Relaxed point defects in Cu2HgSiSe2S2 (C2)

Each is one defect in a periodic cell, named by the atoms that it adds and removes. Nearby atoms may have rearranged, and its site needn't be the most stable one. Unless it was free, the lattice is the bulk crystal's, which may come from another functional.

One Hg vacancy (Cu12Hg5S12Se12Si6, charge -2), loosely relaxed in r2SCAN:
47
Lattice="3.3774 -8.4078 4.9871 3.3774 8.4078 4.9871 -5.1453 0 9.9773" pbc="T T T"
S 0.42 1.325 1.926
Cu 1.085 2.78 3.526
Cu 1.187 -2.887 3.669
Se -0.533 -1.21 4.253
Se 1.605 -4.095 5.71
Se 1.378 1.634 5.696
Cu -0.315 -0.033 6.368
S 3.85 -1.531 7.043
S -2.115 1.242 7.001
S 3.846 4.067 7.024
Si 2.076 -2.727 7.412
Si 2.17 -8.264 7.478
Si 2.094 2.908 7.483
S 0.344 -1.546 7.948
S 0.317 4.035 7.953
Cu -1.461 -2.834 8.576
Cu 4.557 0.005 8.588
Cu -1.576 2.844 8.57
Se 2.815 -3.955 9.24
Se -3.133 -1.177 9.216
Se 2.831 1.639 9.254
Hg 0.811 -5.558 9.969
Hg 0.808 0.05 9.967
Hg 0.812 5.649 9.969
Se -1.194 -3.959 10.708
Se 4.753 -1.18 10.729
Se -1.209 1.635 10.691
Cu 3.072 -2.833 11.373
Cu -2.95 0.005 11.358
Cu 3.198 2.834 11.383
S 1.272 -1.54 11.994
S 1.305 4.038 11.989
Si -0.548 -8.259 12.468
Si -0.454 -2.727 12.534
Si -0.47 2.91 12.458
S -2.229 -1.531 12.896
S 3.734 1.233 12.946
S -2.227 4.064 12.917
Cu 1.925 -0.034 13.584
Se 0.009 -4.101 14.236
Se 0.243 1.638 14.249
Hg -1.761 -0.014 14.958
Hg -1.763 5.653 14.954
Se 2.161 -1.212 15.698
Cu 0.429 -2.889 16.269
Cu 0.529 2.776 16.42
S 1.194 1.32 18.019

One Hg vacancy (Cu12Hg5S12Se12Si6, charge -1, atomic moments summing to 0.9 μB), relaxed in r2SCAN:
47
Lattice="3.3774 -8.4078 4.9871 3.3774 8.4078 4.9871 -5.1453 0 9.9773" pbc="T T T"
S 0.424 1.332 1.919
Cu 1.088 2.793 3.516
Cu 1.172 -2.875 3.709
Se -0.544 -1.208 4.256
Se 1.626 -4.117 5.703
Se 1.374 1.64 5.693
Cu -0.318 -0.018 6.365
S 3.86 -1.531 7.029
S -2.125 1.247 6.998
S 3.838 4.075 7.042
Si 2.09 -2.732 7.413
Si 2.178 -8.269 7.468
Si 2.084 2.907 7.486
S 0.342 -1.555 7.929
S 0.301 4.038 7.959
Cu -1.476 -2.819 8.571
Cu 4.557 0.013 8.578
Cu -1.584 2.834 8.582
Se 2.819 -3.959 9.244
Se -3.145 -1.177 9.225
Se 2.822 1.627 9.257
Hg 0.81 -5.548 9.966
Hg 0.812 0.014 9.969
Hg 0.81 5.643 9.972
Se -1.199 -3.966 10.699
Se 4.763 -1.182 10.721
Se -1.201 1.622 10.689
Cu 3.086 -2.822 11.376
Cu -2.942 0.012 11.367
Cu 3.205 2.827 11.373
S 1.275 -1.55 12.019
S 1.322 4.037 11.987
Si -0.554 -8.265 12.473
Si -0.467 -2.734 12.527
Si -0.461 2.906 12.456
S -2.24 -1.534 12.913
S 3.747 1.236 12.949
S -2.22 4.07 12.895
Cu 1.93 -0.016 13.59
Se -0.018 -4.12 14.238
Se 0.245 1.644 14.255
Hg -1.764 0.005 14.958
Hg -1.765 5.634 14.953
Se 2.17 -1.211 15.694
Cu 0.442 -2.878 16.229
Cu 0.527 2.789 16.434
S 1.194 1.329 18.026

One interstitial Cu atom (Cu13Hg6S12Se12Si6, charge +1), loosely relaxed in r2SCAN:
49
Lattice="3.3774 -8.4078 4.9871 3.3774 8.4078 4.9871 -5.1453 0 9.9773" pbc="T T T"
S 0.494 1.302 1.975
Cu 1.16 -2.918 3.568
Cu 1.082 2.767 3.603
Se -0.409 -1.122 4.163
Hg 3.358 -5.489 4.983
Hg 3.377 -0.071 4.995
Hg 3.378 5.631 4.989
Se 1.302 -4.01 5.727
Se 1.391 1.553 5.665
Cu -0.335 -0.028 6.36
S 3.827 -1.605 7.03
S -2.12 1.244 7.025
S 3.857 4.019 6.978
Si 2.122 -8.245 7.411
Si 2.126 2.841 7.395
Si 2.059 -2.732 7.488
S 0.367 4.009 7.846
S 0.308 -1.558 7.915
Cu -1.471 -2.791 8.596
Cu 4.497 -0.067 8.571
Cu -1.384 2.73 8.639
Se 2.784 1.57 9.208
Se 2.79 -4.001 9.262
Se -3.15 -1.181 9.256
Hg 0.762 6.315 9.912
Hg 0.789 -5.597 9.969
Hg 0.802 -0.091 9.973
Cu 0.745 3.722 9.983
Se -1.203 -4.002 10.692
Se 4.751 -1.187 10.696
Se -1.179 1.567 10.751
Cu 2.942 2.75 11.305
Cu 3.053 -2.788 11.352
Cu -2.902 -0.058 11.374
S 1.278 -1.554 12.04
S 1.208 4.023 12.101
Si -0.517 -8.257 12.53
Si -0.472 -2.731 12.467
Si -0.53 2.844 12.567
S -2.232 -1.592 12.922
S 3.714 1.249 12.912
S -2.262 4.022 12.984
Cu 1.945 -0.03 13.596
Se 0.283 -4.017 14.223
Se 0.214 1.553 14.289
Se 1.998 -1.138 15.795
Cu 0.431 -2.941 16.378
Cu 0.51 2.753 16.356
S 1.108 1.285 17.979

One interstitial Hg atom (Cu12Hg7S12Se12Si6, charge +2), loosely relaxed in r2SCAN:
49
Lattice="3.3774 -8.4078 4.9871 3.3774 8.4078 4.9871 -5.1453 0 9.9773" pbc="T T T"
S 0.497 1.346 1.948
Cu 0.986 -2.831 3.576
Cu 1.085 2.774 3.599
Se -0.459 -0.904 4.3
Hg 3.348 -5.391 5.018
Hg 3.343 -0.201 5.015
Hg 3.348 5.663 5.016
Se 1.385 1.488 5.647
Se 1.28 -3.929 5.726
Cu -0.348 0.03 6.567
S 3.787 4.016 7.005
S 3.838 -1.6 7.09
S -2.153 1.311 7.08
Si 2.121 -8.152 7.421
Si 2.103 2.733 7.399
Si 2.053 -2.714 7.522
S 0.234 3.794 7.804
S 0.285 -1.586 8.001
Cu -1.507 -2.867 8.646
Cu 4.469 -0.039 8.599
Cu -1.576 2.75 8.722
Hg 1.432 5.619 8.72
Se 2.77 1.556 9.236
Se 2.796 -4.012 9.257
Se -3.175 -1.171 9.263
Hg 0.781 -5.548 10.011
Hg 0.772 -0.019 9.996
Se 4.726 -1.163 10.747
Se -1.243 -4.027 10.765
Se -1.222 1.552 10.776
Cu 3.119 2.73 11.3
Hg 0.097 5.607 11.271
Cu 3.065 -2.858 11.382
Cu -2.915 -0.057 11.406
S 1.269 -1.569 12.015
S 1.316 3.803 12.211
Si -0.492 -2.713 12.488
Si -0.552 -8.162 12.59
Si -0.547 2.731 12.609
S -2.285 -1.61 12.921
S 3.717 1.311 12.942
S -2.232 4.012 13.01
Cu 1.893 0.054 13.449
Se 0.266 -3.917 14.298
Se 0.161 1.498 14.37
Se 2.022 -0.907 15.711
Cu 0.582 -2.823 16.448
Cu 0.463 2.757 16.427
S 1.076 1.339 18.073

One interstitial Hg atom (Cu12Hg7S12Se12Si6, charge +1, atomic moments summing to 0.7 μB), loosely relaxed in r2SCAN:
49
Lattice="3.3774 -8.4078 4.9871 3.3774 8.4078 4.9871 -5.1453 0 9.9773" pbc="T T T"
S 0.493 1.395 1.928
Cu 0.977 -2.855 3.548
Cu 1.07 2.756 3.642
Se -0.345 -0.887 4.218
Hg 3.348 -5.344 5.011
Hg 3.35 -0.252 5.017
Hg 3.348 5.652 5.013
Se 1.417 1.438 5.645
Se 1.251 -3.923 5.727
Cu -0.4 0.002 6.488
S 3.797 3.998 6.984
S 3.822 -1.618 7.117
S -2.18 1.282 7.089
Si 2.151 -8.158 7.421
Si 2.084 2.746 7.366
Si 2.023 -2.71 7.525
S 0.205 3.754 7.644
S 0.266 -1.554 7.989
Cu 4.436 0.004 8.588
Cu -1.543 -2.8 8.658
Cu -1.534 2.746 8.705
Hg 1.399 5.587 8.81
Se 2.744 1.599 9.235
Se 2.767 -4.005 9.26
Se -3.192 -1.134 9.3
Hg 0.782 -5.592 10.006
Hg 0.776 -0.009 10.001
Se 4.751 -1.136 10.723
Se -1.207 -4.015 10.761
Se -1.194 1.588 10.786
Hg 0.202 5.611 11.186
Cu 3.091 2.732 11.327
Cu 3.112 -2.803 11.373
Cu -2.896 -0.002 11.439
S 1.288 -1.561 12.013
S 1.35 3.764 12.37
Si -0.467 -2.71 12.488
Si -0.598 -8.17 12.591
Si -0.526 2.751 12.642
S -2.272 -1.626 12.901
S 3.721 1.267 12.94
S -2.244 3.996 13.029
Cu 1.915 -0.001 13.52
Se 0.301 -3.915 14.291
Se 0.129 1.447 14.368
Se 1.907 -0.91 15.793
Cu 0.48 2.753 16.37
Cu 0.564 -2.864 16.469
S 1.059 1.384 18.082

One interstitial Si atom (Cu12Hg6S12Se12Si7, charge +4), loosely relaxed in r2SCAN:
49
Lattice="3.3774 -8.4078 4.9871 3.3774 8.4078 4.9871 -5.1453 0 9.9773" pbc="T T T"
S 0.541 1.307 1.932
Cu 1.212 -2.862 3.564
Cu 1.09 2.768 3.56
Se -0.357 -1.086 4.141
Hg 3.361 -5.514 4.975
Hg 3.372 0.08 4.988
Hg 3.366 5.722 4.985
Se 1.317 -4.015 5.673
Se 1.342 1.652 5.672
Cu -0.389 0.063 6.305
S 3.786 -1.539 6.975
S -2.148 1.306 7.029
S 3.893 4.092 6.977
Si 2.183 2.925 7.333
Si 2.148 -8.202 7.403
Si 2.086 -2.756 7.426
S 0.284 -1.569 7.73
S 0.492 4.106 8.145
Cu -1.403 -2.799 8.597
Cu 4.71 -0.32 8.592
Cu -1.423 2.799 8.607
Se 2.804 -3.985 9.248
Se -3.112 -1.199 9.188
Se 2.559 1.56 9.231
Hg 0.787 -5.53 9.974
Hg 0.803 -0.848 9.971
Si 0.799 2.889 9.976
Hg 0.794 6.657 9.958
Se -1.228 -3.986 10.702
Se -0.966 1.564 10.722
Se 4.699 -1.211 10.769
Cu 2.956 -2.787 11.338
Cu 3.015 2.79 11.34
Cu -3.097 -0.275 11.356
S 1.103 4.101 11.812
S 1.293 -1.548 12.224
Si -0.546 -8.209 12.537
Si -0.501 -2.75 12.518
Si -0.591 2.925 12.62
S 3.747 1.304 12.923
S -2.197 -1.526 12.968
S -2.304 4.087 12.983
Cu 1.98 0.072 13.657
Se 0.272 -4.014 14.268
Se 0.252 1.66 14.286
Se 1.949 -1.106 15.809
Cu 0.372 -2.883 16.384
Cu 0.49 2.758 16.408
S 1.049 1.28 18.016

One interstitial Si atom (Cu12Hg6S12Se12Si7, charge +3, atomic moments summing to 0.7 μB), relaxed in r2SCAN:
49
Lattice="3.3774 -8.4078 4.9871 3.3774 8.4078 4.9871 -5.1453 0 9.9773" pbc="T T T"
S 0.507 1.312 1.961
Cu 1.196 -2.898 3.575
Cu 1.075 2.786 3.58
Se -0.393 -1.117 4.13
Hg 3.364 -5.494 4.983
Hg 3.37 0.043 4.985
Hg 3.365 5.739 4.975
Se 1.294 -4.026 5.699
Se 1.348 1.619 5.659
Cu -0.377 0.014 6.292
S 3.897 4.088 6.944
S 3.784 -1.569 6.973
S -2.123 1.29 7.028
Si 2.174 2.926 7.306
Si 2.115 -8.209 7.409
Si 2.057 -2.742 7.448
S 0.276 -1.561 7.791
S 0.467 4.129 7.981
Cu 4.582 -0.173 8.547
Cu -1.437 -2.805 8.608
Cu -1.366 2.754 8.655
Se 2.694 1.524 9.145
Se -3.108 -1.167 9.233
Se 2.79 -3.974 9.25
Hg 0.79 -5.554 9.97
Hg 0.823 -0.53 9.969
Si 0.788 2.924 9.98
Hg 0.786 6.468 9.952
Se -1.201 -3.979 10.709
Se 4.709 -1.163 10.717
Se -1.102 1.508 10.814
Cu 3.039 -2.798 11.343
Cu 2.946 2.759 11.306
Cu -3.004 -0.173 11.402
S 1.122 4.133 11.974
S 1.315 -1.562 12.157
Si -0.522 -8.215 12.542
Si -0.47 -2.735 12.5
Si -0.581 2.921 12.64
S 3.705 1.284 12.921
S -2.201 -1.567 12.977
S -2.304 4.087 12.998
Cu 1.955 0.01 13.66
Se 0.291 -4.024 14.248
Se 0.245 1.622 14.294
Se 1.984 -1.125 15.823
Cu 0.382 -2.901 16.369
Cu 0.516 2.773 16.379
S 1.082 1.298 17.993

S in place of one Si atom (Cu12Hg6S13Se12Si5, charge +2), loosely relaxed in r2SCAN:
48
Lattice="3.3774 -8.4078 4.9871 3.3774 8.4078 4.9871 -5.1453 0 9.9773" pbc="T T T"
S 0.642 1.296 2.046
Cu 1.178 2.789 3.601
Cu 1.149 -2.914 3.659
Se -0.384 -1.21 4.315
Hg 3.364 0.046 4.972
Hg 3.311 5.725 5.028
Se 1.371 1.618 5.738
Se 1.361 -4.03 5.759
Cu -0.315 -0.093 6.377
S 3.856 -1.55 6.981
S -2.093 1.241 7.018
S 3.854 4.067 6.991
S 2.146 -8.134 7.487
Si 2.096 -2.669 7.48
Si 2.098 2.928 7.478
S 0.333 -1.554 7.985
S 0.331 4.058 7.966
Cu -1.469 -2.836 8.591
Cu 4.495 -0.095 8.605
Cu -1.477 2.779 8.569
Se 2.814 -4.029 9.21
Se 2.823 1.631 9.231
Se -3.148 -1.199 9.255
Hg 0.856 5.727 9.908
Hg 0.768 -5.609 9.982
Hg 0.832 0.047 9.987
Se -1.199 -3.996 10.704
Se 4.574 -1.228 10.651
Se -1.195 1.633 10.695
Cu 3.041 -2.921 11.306
Cu -2.794 -0.014 11.369
Cu 2.991 2.771 11.387
S 1.279 -1.565 11.995
S 1.251 4.106 11.972
Si -0.477 -8.313 12.473
Si -0.474 -2.719 12.468
Si -0.476 2.933 12.464
S 3.543 1.288 12.923
S -2.228 -1.569 12.952
S -2.213 4.093 12.955
Cu 1.833 -0.003 13.577
Se 0.248 -3.993 14.238
Se 0.242 1.643 14.247
Hg -1.753 -5.581 14.923
Se 2.188 -1.196 15.69
Cu 0.508 -2.835 16.35
Cu 0.517 2.779 16.38
S 1.129 1.234 17.926

S in place of one Si atom (Cu12Hg6S13Se12Si5, charge +1, atomic moments summing to 0.8 μB), loosely relaxed in r2SCAN:
48
Lattice="3.3774 -8.4078 4.9871 3.3774 8.4078 4.9871 -5.1453 0 9.9773" pbc="T T T"
S 0.72 1.29 2.031
Cu 1.185 2.79 3.605
Cu 1.155 -2.916 3.657
Se -0.372 -1.208 4.322
Hg 3.326 0.049 4.97
Hg 3.293 5.752 5.024
Se 1.349 1.633 5.75
Se 1.375 -4.042 5.758
Cu -0.318 -0.097 6.399
S 3.841 -1.554 6.97
S -2.099 1.253 7.012
S 3.85 4.077 6.988
S 2.189 -8.072 7.485
Si 2.097 -2.691 7.485
Si 2.099 2.942 7.481
S 0.344 -1.559 7.997
S 0.338 4.07 7.973
Cu -1.46 -2.845 8.595
Cu 4.497 -0.102 8.589
Cu -1.454 2.77 8.575
Se 2.799 -4.047 9.215
Se -3.138 -1.196 9.247
Se 2.842 1.642 9.219
Hg 0.738 -5.644 9.912
Hg 0.875 5.766 9.909
Hg 0.872 0.049 9.991
Se 4.577 -1.228 10.648
Se -1.204 -4.006 10.708
Se -1.153 1.636 10.702
Cu 3.036 -2.92 11.308
Cu -2.74 -0.049 11.352
Cu 2.986 2.783 11.375
S 1.269 -1.58 11.997
S 1.246 4.121 11.964
Si -0.475 -8.302 12.474
Si -0.476 -2.733 12.468
Si -0.475 2.954 12.465
S 3.446 1.288 12.927
S -2.221 -1.583 12.953
S -2.214 4.101 12.96
Cu 1.773 -0.035 13.597
Se 0.254 -4.001 14.239
Se 0.195 1.65 14.246
Hg -1.74 -5.6 14.963
Se 2.177 -1.194 15.703
Cu 0.497 -2.841 16.35
Cu 0.496 2.769 16.378
S 1.134 1.238 17.933

Se in place of one Hg atom (Cu12Hg5S12Se13Si6, charge +1, atomic moments summing to 0.8 μB), relaxed in r2SCAN:
48
Lattice="3.3774 -8.4078 4.9871 3.3774 8.4078 4.9871 -5.1453 0 9.9773" pbc="T T T"
S 0.436 1.15 2.129
Cu 1.12 -2.871 3.559
Cu 1.13 2.798 3.552
Se -0.578 -1.278 4.284
Hg 3.364 0.019 4.987
Se 3.543 -5.191 5.48
Se 1.492 -3.997 5.725
Se 1.353 1.608 5.69
Cu -0.313 -0.041 6.36
S 3.885 -1.525 7.038
S -2.093 1.251 7.002
S 3.832 4.048 6.968
Si 2.078 2.895 7.45
Si 2.133 -2.638 7.553
S 0.336 -1.558 7.93
S 0.308 4.034 7.934
Cu -1.452 -2.841 8.569
Cu 4.621 -0.015 8.604
Cu -1.528 2.81 8.577
Se -3.124 -1.185 9.201
Se 2.851 1.611 9.198
Se 2.808 -4.002 9.254
Hg 0.794 0.124 9.928
Hg 0.778 -5.592 9.99
Hg 0.794 5.539 9.989
Se -1.235 -3.992 10.673
Se 4.708 -1.223 10.715
Se -1.248 1.619 10.699
Cu -2.944 -0.032 11.327
Cu 3.107 2.74 11.318
Cu 3.007 -2.848 11.375
S 1.24 -1.508 11.942
S 1.321 4.008 12
Si -0.493 -8.303 12.421
Si -0.519 -2.647 12.377
Si 5.433 0.02 12.503
Si -0.466 2.882 12.463
S -2.267 -1.529 12.911
S 3.713 1.229 12.937
S -2.196 4.059 12.936
Cu 1.914 -0.049 13.567
Se 0.222 -3.899 14.167
Se 0.247 1.59 14.231
Hg -1.759 5.683 14.946
Se 2.211 -1.22 15.654
Cu 0.523 -2.824 16.351
Cu 0.473 2.736 16.372
S 1.182 1.241 17.877

Cu in place of one S atom (Cu13Hg6S11Se12Si6, charge +1), loosely relaxed in r2SCAN:
48
Lattice="3.3774 -8.4078 4.9871 3.3774 8.4078 4.9871 -5.1453 0 9.9773" pbc="T T T"
Cu 0.677 0.767 2.856
Cu 1.119 -2.912 3.62
Cu 1.274 3.036 3.743
Se -0.501 -1.125 4.137
Hg 3.381 5.645 5.044
Se 1.563 -4.102 5.667
Se 1.323 1.607 5.667
Hg 3.656 -6.099 5.868
Cu -0.399 -0.084 6.329
S 3.859 -1.54 7.017
S -2.098 1.259 7.027
S 3.843 4.034 6.997
Si 2.09 -2.722 7.406
Si 2.069 2.929 7.462
S 0.33 -1.571 7.882
S 0.328 4.113 7.94
Cu 4.53 0.039 8.533
Cu -1.5 2.869 8.543
Cu -1.44 -2.828 8.597
Se 2.751 -4.004 9.216
Se -3.152 -1.204 9.237
Se 2.776 1.602 9.195
Hg 0.753 -5.619 9.99
Hg 0.808 -0.045 9.959
Hg 0.758 5.599 10.045
Se 4.662 -1.211 10.626
Se -1.219 -3.992 10.708
Se -1.16 1.676 10.668
Cu 2.995 -2.858 11.33
Cu -2.597 -0.079 11.269
Cu 3.123 2.815 11.281
S 1.243 -1.567 12.043
S 1.332 4.045 12.019
Si 5.293 0.086 12.373
Si -0.514 -8.242 12.508
Si -0.497 -2.763 12.514
Si -0.453 2.929 12.48
S -2.265 -1.553 12.929
S 3.611 1.272 12.892
S -2.171 4.172 12.857
Cu 1.837 -0.005 13.579
Se 0.088 -4.094 14.27
Se 0.209 1.649 14.271
Hg -1.753 0 14.979
Se 2.213 -1.137 15.686
Cu 0.503 -2.764 16.219
Cu 0.546 2.759 16.448
S 1.205 1.339 18.084

Cu in place of one S atom (Cu13Hg6S11Se12Si6, charge -1), loosely relaxed in r2SCAN:
48
Lattice="3.3774 -8.4078 4.9871 3.3774 8.4078 4.9871 -5.1453 0 9.9773" pbc="T T T"
Cu 0.81 0.979 2.207
Si -1.162 -0.001 2.456
Cu 1.071 -2.852 3.559
Cu 1.158 3.038 3.568
Se -0.682 -1.349 4.278
Hg 3.317 0.032 4.999
Hg 3.346 5.742 5.135
Se 1.292 1.66 5.58
Se 1.368 -3.972 5.69
Hg 3.797 -5.337 6.005
Cu -0.369 -0.043 6.276
S 3.798 -1.539 7.008
S -2.147 1.247 6.953
S 3.861 4 6.978
Si 1.995 -2.662 7.438
Si 2.058 2.912 7.413
S 0.268 -1.489 7.921
S 0.322 4.05 7.924
Cu 4.556 -0.012 8.547
Cu -1.494 2.784 8.459
Cu -1.45 -2.874 8.554
Se 2.705 -3.929 9.243
Se -3.147 -1.225 9.162
Se 2.779 1.592 9.155
Hg 0.724 -5.647 9.833
Hg 0.686 0.13 9.932
Hg 0.71 5.591 10.106
Se -1.208 -3.999 10.688
Se 4.646 -1.222 10.679
Se -1.312 1.742 10.701
Cu -2.396 -0.266 11.165
Cu 3.123 2.708 11.305
Cu 2.978 -2.829 11.391
S 1.226 -1.465 11.926
S 1.323 3.963 12.009
Si -0.46 -2.685 12.431
Si -0.564 -8.234 12.464
Si -0.481 2.935 12.527
S -2.259 -1.574 12.928
S 3.752 1.169 12.859
S -2.104 4.234 12.989
Cu 1.947 -0.046 13.555
Se 0.252 -3.964 14.121
Se 0.218 1.585 14.247
Se 2.1 -1.16 15.705
Cu 0.41 -2.855 16.288
Cu 0.55 2.703 16.412
S 1.2 1.347 18.1

Cu in place of one S atom (Cu13Hg6S11Se12Si6, charge -3), loosely relaxed in r2SCAN:
48
Lattice="3.3774 -8.4078 4.9871 3.3774 8.4078 4.9871 -5.1453 0 9.9773" pbc="T T T"
Cu 0.568 1.03 2.125
Cu 1.239 3.311 2.728
Cu 1.116 -2.832 3.606
Hg 2.427 1.083 3.745
Se -0.629 -1.274 4.299
Hg 3.364 5.664 5.188
Hg 3.631 -5.692 5.38
Se 1.352 -3.958 5.735
Se 1.191 1.646 6.048
Cu -0.334 -0.185 6.463
S 3.699 -1.429 6.905
S -2.12 1.191 7.047
S 3.847 3.997 7.071
Si 2.107 -2.692 7.454
Si 2.054 2.913 7.629
S 0.33 -1.616 8.074
S 0.361 4.136 8.12
Cu -1.467 2.79 8.513
Cu 4.485 -0.094 8.557
Cu -1.494 -2.823 8.755
Se 2.888 -4.111 9.141
Se 2.94 1.666 9.349
Se -3.162 -1.135 9.358
Hg 0.9 -5.734 9.845
Hg 0.973 0.021 9.95
Hg 0.793 5.694 10.193
Se -0.991 1.715 10.645
Se -1.105 -4.18 10.707
Se 4.605 -1.322 10.674
Cu 3.034 -2.994 11.361
Cu -2.385 -0.095 11.367
Cu 3.198 2.744 11.499
S 1.28 -1.62 11.938
S 1.436 4.05 12.116
Si -0.437 -2.813 12.439
Si 5.44 0.009 12.42
Si -0.545 -8.268 12.535
Si -0.328 2.946 12.506
S -2.143 -1.726 12.927
S -1.934 4.322 12.889
S 3.582 1.066 12.964
Cu 1.728 -0.113 13.602
Se 0.345 -3.951 14.2
Se 0.029 1.533 14.262
Se 2.106 -1.161 15.78
Cu 0.29 -2.772 16.352
Cu 0.479 2.688 16.357
S 1.125 1.285 18.026

Cu in place of one S atom (Cu13Hg6S11Se12Si6, charge -2, atomic moments summing to 0.7 μB), loosely relaxed in r2SCAN:
48
Lattice="3.3774 -8.4078 4.9871 3.3774 8.4078 4.9871 -5.1453 0 9.9773" pbc="T T T"
Cu 0.572 0.966 2.282
Cu 1.249 3.265 2.837
Cu 1.121 -2.839 3.599
Hg 2.526 1.083 3.8
Se -0.575 -1.186 4.214
Hg 3.386 5.661 5.184
Hg 3.553 -5.818 5.448
Se 1.404 -3.985 5.702
Se 1.159 1.652 6.029
Cu -0.343 -0.211 6.441
S 3.726 -1.444 6.88
S -2.11 1.187 7.06
S 3.834 3.997 7.068
Si 2.133 -2.696 7.436
Si 2.04 2.907 7.618
S 0.351 -1.63 8.048
S 0.37 4.159 8.122
Cu 4.469 -0.077 8.518
Cu -1.453 2.825 8.518
Cu -1.485 -2.805 8.752
Se 2.876 -4.111 9.143
Se 2.912 1.656 9.339
Se -3.159 -1.131 9.367
Hg 0.891 -5.734 9.902
Hg 0.975 -0.035 9.973
Hg 0.851 5.744 10.161
Se 4.602 -1.306 10.633
Se -0.962 1.715 10.637
Se -1.122 -4.17 10.701
Cu 3.051 -2.998 11.35
Cu -2.406 -0.047 11.379
Cu 3.187 2.785 11.457
S 1.276 -1.673 11.986
S 1.439 4.097 12.094
Si 5.33 0.059 12.362
Si -0.54 -8.274 12.539
Si -0.468 -2.845 12.465
Si -0.312 2.97 12.479
S -2.158 -1.707 12.922
S -1.943 4.318 12.87
S 3.534 1.116 12.953
Cu 1.707 -0.108 13.589
Se 0.241 -4.049 14.241
Se 0.056 1.572 14.258
Se 2.139 -1.153 15.758
Cu 0.334 -2.773 16.31
Cu 0.482 2.702 16.382
S 1.129 1.281 18.036

Cu in place of one Se atom (Cu13Hg6S12Se11Si6, charge +1), loosely relaxed in r2SCAN:
48
Lattice="3.3774 -8.4078 4.9871 3.3774 8.4078 4.9871 -5.1453 0 9.9773" pbc="T T T"
S 0.41 1.259 2.046
Cu 1.078 -2.842 3.512
Cu 1.006 2.693 3.738
Se -0.586 -1.226 4.242
Se 1.304 -4.014 5.669
Se 1.361 1.506 5.784
Cu -0.45 -0.06 6.387
S -2.157 1.315 6.922
S 3.906 4.006 6.956
S 3.82 -1.648 7.177
Si 1.909 -2.63 7.336
Si 2.013 -8.287 7.531
Si 2.131 2.902 7.477
S 0.348 4.021 7.922
S 0.23 -1.533 7.975
Cu 4.469 0.052 8.557
Cu -1.487 2.741 8.551
Cu -1.515 -2.885 8.691
Cu 3.534 -3.278 8.846
Se -3.14 -1.167 9.26
Se 2.797 1.636 9.271
Hg 1.778 -4.885 9.778
Hg 0.785 0.069 10.014
Hg 0.759 5.633 9.994
Se -0.89 -4.111 10.663
Se 4.718 -1.185 10.681
Se -1.253 1.618 10.719
Cu 3.097 -2.842 11.389
Cu -2.938 -0.019 11.395
Cu 3.029 2.749 11.46
S 1.31 -1.524 12.001
S 1.213 4.071 12.027
Si -0.432 -2.739 12.422
Si -0.459 -8.274 12.453
Si -0.518 2.886 12.493
S -2.227 -1.614 12.892
S -2.348 3.994 13.016
S 3.772 1.353 13.09
Cu 2.018 -0.024 13.595
Se 0.264 -3.978 14.245
Se 0.294 1.618 14.233
Hg -1.792 0.119 14.73
Hg -1.742 -5.576 14.941
Hg -1.73 5.655 14.973
Se 2.125 -1.21 15.732
Cu 0.67 2.809 16.312
Cu 0.464 -2.873 16.391
S 1.137 1.26 17.919

Cu in place of one Se atom (Cu13Hg6S12Se11Si6, charge -1), loosely relaxed in r2SCAN:
48
Lattice="3.3774 -8.4078 4.9871 3.3774 8.4078 4.9871 -5.1453 0 9.9773" pbc="T T T"
S 0.4 1.217 1.881
Cu 1.317 2.552 3.429
Cu 1.118 -2.819 3.535
Se -0.535 -1.149 4.192
Hg 3.288 -5.497 4.889
Hg 3.229 0.211 4.936
Hg 3.348 5.633 4.982
Se 1.344 -3.948 5.657
Se 1.203 1.774 5.684
Cu -0.307 -0.096 6.383
S 3.868 -1.41 6.818
S 3.849 4.048 6.979
S -2.09 1.174 7.081
Si 2.321 -2.781 7.463
Si 2.076 2.962 7.499
S 0.45 -1.623 7.888
S 0.392 4.11 8.126
Cu 4.457 -0.041 8.513
Cu -1.349 -2.845 8.607
Cu -1.47 2.793 8.586
Cu 3.169 -3.926 9.162
Se -3.142 -1.273 9.23
Se 2.794 1.605 9.201
Hg 0.78 -0.059 9.876
Hg 0.919 5.717 10.141
Hg 1.453 -4.896 10.621
Se 4.639 -1.25 10.646
Se -1.208 -3.981 10.748
Se -1.172 1.607 10.697
Cu -2.902 -0.009 11.284
Cu 3.118 2.73 11.342
Cu 3.007 -2.886 11.468
S 1.244 -1.491 12.032
S 1.323 4.03 12.034
Si 5.37 0.113 12.431
Si -0.464 -8.325 12.487
Si -0.537 -2.642 12.458
Si -0.455 2.91 12.453
S -2.272 -1.479 12.918
S -2.25 4.066 12.87
S 3.783 1.353 13.008
Cu 2 0.051 13.548
Se 0.222 -3.956 14.211
Se 0.237 1.631 14.218
Se 2.199 -1.162 15.674
Cu 0.478 -2.77 16.303
Cu 0.509 2.753 16.35
S 1.145 1.222 17.922

Cu in place of one Se atom (Cu13Hg6S12Se11Si6, charge -3), loosely relaxed in r2SCAN:
48
Lattice="3.3774 -8.4078 4.9871 3.3774 8.4078 4.9871 -5.1453 0 9.9773" pbc="T T T"
S 0.528 1.387 2.042
Cu 1.097 -2.731 3.45
Cu 1.498 2.637 3.637
Se -0.517 -1.065 4.197
Hg 2.002 4.876 5.1
Se 1.38 -3.916 5.529
Se 1.327 1.582 5.825
Cu -0.368 -0.113 6.413
S 3.884 -1.446 6.885
S 3.807 4.085 6.968
S -2.124 1.172 7.083
Si 2.233 -2.818 7.42
Si 2.047 -8.059 7.523
Si -3.832 0.038 7.562
Si 2.133 2.9 7.582
S 0.362 -1.664 7.863
S 0.407 4.048 8.149
Cu 4.566 -0.062 8.547
Cu -1.543 -2.736 8.623
Cu -1.461 2.759 8.597
Cu 3.141 -3.881 9.091
Se -3.462 -1.378 9.272
Se 2.869 1.578 9.285
Hg 0.877 -0.152 9.818
Hg 0.921 5.758 10.075
Hg 1.423 -4.935 10.478
Se -1.075 1.467 10.617
Se -1.238 -3.932 10.728
Se 4.72 -0.921 10.814
Cu -2.975 -0.034 11.201
Cu 3.214 2.784 11.378
Cu 3.047 -2.954 11.451
S 1.317 -1.515 12.038
S 1.408 4.061 11.974
Si -0.348 2.879 12.295
Si -0.51 -2.629 12.427
S -2.052 4.019 12.635
S -2.227 -1.431 12.892
S 3.843 1.567 13.18
Cu 2.073 0.129 13.503
Se 0.244 -3.941 14.18
Se 0.312 1.687 14.158
Hg -1.785 -5.559 14.916
Hg -1.716 0.151 14.93
Se 2.23 -1.107 15.632
Cu 0.531 -2.719 16.267
Cu 0.478 2.814 16.335
S 1.169 1.269 17.88
